Relaxed point defects in IrSbS (Pca21)

Each is one defect in a periodic cell, named by the atoms that it adds and removes. Nearby atoms may have rearranged, and its site needn't be the most stable one. Unless it was free, the lattice is the bulk crystal's, which may come from another functional.

S in place of one Sb atom (Ir36S37Sb35, charge +1), relaxed in r2SCAN+rVV10:
108
Lattice="0 -12.0932 6.058 12.1163 6.0466 0 -6.0582 0 12.1161" pbc="T T T"
Sb 2.293 0.818 0.725
Sb 11.369 5.232 0.722
S 2.305 -2.259 2.316
S 5.32 2.266 2.318
S 11.379 2.267 2.316
S 8.276 3.815 2.34
Ir 0.045 -1.608 3.044
Ir 3.081 1.656 3.047
Ir 3.086 -4.439 3.057
Ir 6.111 -1.602 3.05
Ir 9.122 1.621 3.055
Sb 0.717 -5.227 3.755
Sb 3.74 -0.804 3.754
Sb 9.81 -0.8 3.755
Sb 0.717 0.813 3.752
Sb 6.77 0.812 3.757
Sb 9.794 5.238 3.76
S 0.716 -8.308 5.349
S 3.745 -3.796 5.349
S 9.802 -3.786 5.339
S 0.714 -2.261 5.345
S 6.774 -2.257 5.342
S 3.759 2.255 5.323
S 9.803 2.258 5.347
S 6.766 3.785 5.355
Ir -0.072 -10.49 6.076
Ir 2.959 -7.66 6.126
Ir -0.063 -4.439 6.085
Ir 5.993 -4.435 6.076
Ir 2.973 -1.624 6.083
Ir 9.026 -1.604 6.078
Ir 5.994 1.607 6.078
Ir 9.026 4.442 6.083
Sb -0.721 -6.863 6.787
Sb 5.312 -6.84 6.795
Sb 2.294 -5.241 6.795
Sb 8.354 -5.224 6.781
Sb -0.72 -0.818 6.793
Sb 5.335 -0.815 6.788
Sb 2.303 0.805 6.775
Sb 8.36 0.814 6.789
S -0.721 -9.835 8.371
S 2.354 -8.276 8.413
S -0.703 -3.801 8.385
S 5.351 -3.788 8.375
S 2.35 -2.349 8.397
S 8.375 -2.258 8.37
S 5.348 2.259 8.368
S 8.38 3.785 8.376
Ir 0.11 -7.668 9.102
Ir 3.131 -4.537 9.146
Ir -2.958 -4.444 9.112
Ir 9.141 -4.441 9.108
Ir 0.074 -1.629 9.117
Ir 6.124 -1.604 9.112
Ir 3.096 1.606 9.083
Ir 6.116 4.44 9.102
Ir 5.999 -7.616 9.155
Sb -2.29 -6.866 9.809
S 3.764 -6.876 9.826
Sb 0.735 -5.256 9.831
Sb 6.766 -5.218 9.829
Sb -2.296 -0.811 9.817
Sb 3.758 -0.816 9.818
Sb 0.732 0.808 9.81
Sb 6.789 0.814 9.816
S -2.306 -9.835 11.401
S 0.725 -8.307 11.385
S -2.309 -3.788 11.406
S 3.769 -3.792 11.413
S 0.718 -2.262 11.41
S 6.784 -2.246 11.409
S 3.739 2.262 11.392
S 6.769 3.793 11.4
Ir 3.019 -7.611 12.01
Ir -0.057 -10.487 12.134
Ir -3.081 -7.652 12.135
Ir -0.058 -4.441 12.139
Ir -3.09 -1.605 12.14
Ir 2.968 -1.603 12.137
Ir -0.067 1.61 12.136
Ir 5.991 1.613 12.135
Ir 2.933 4.445 12.127
Ir 6.011 -4.422 12.152
Sb -0.722 -6.858 12.838
Sb 5.352 -6.84 12.831
Sb -3.759 -5.232 12.845
Sb 2.316 -5.219 12.829
Sb 8.371 -5.228 12.85
Sb -0.728 -0.81 12.845
Sb 5.332 -0.805 12.847
Sb 2.299 0.821 12.842
S 2.338 -8.284 14.341
S -0.711 -9.833 14.432
S -3.74 -8.304 14.434
S -0.72 -3.783 14.434
S 5.346 -3.778 14.44
S 2.311 -2.254 14.431
Ir -2.962 -10.483 15.171
Ir 0.064 -7.649 15.153
Ir 3.091 -4.44 15.165
Ir 6.12 -1.599 15.168
Sb -2.307 -6.864 15.887
Sb 3.754 -6.859 15.861
Sb 0.723 -5.232 15.867
Sb 6.785 -5.235 15.872
S -2.312 -9.836 17.466
S 0.695 -8.3 17.461
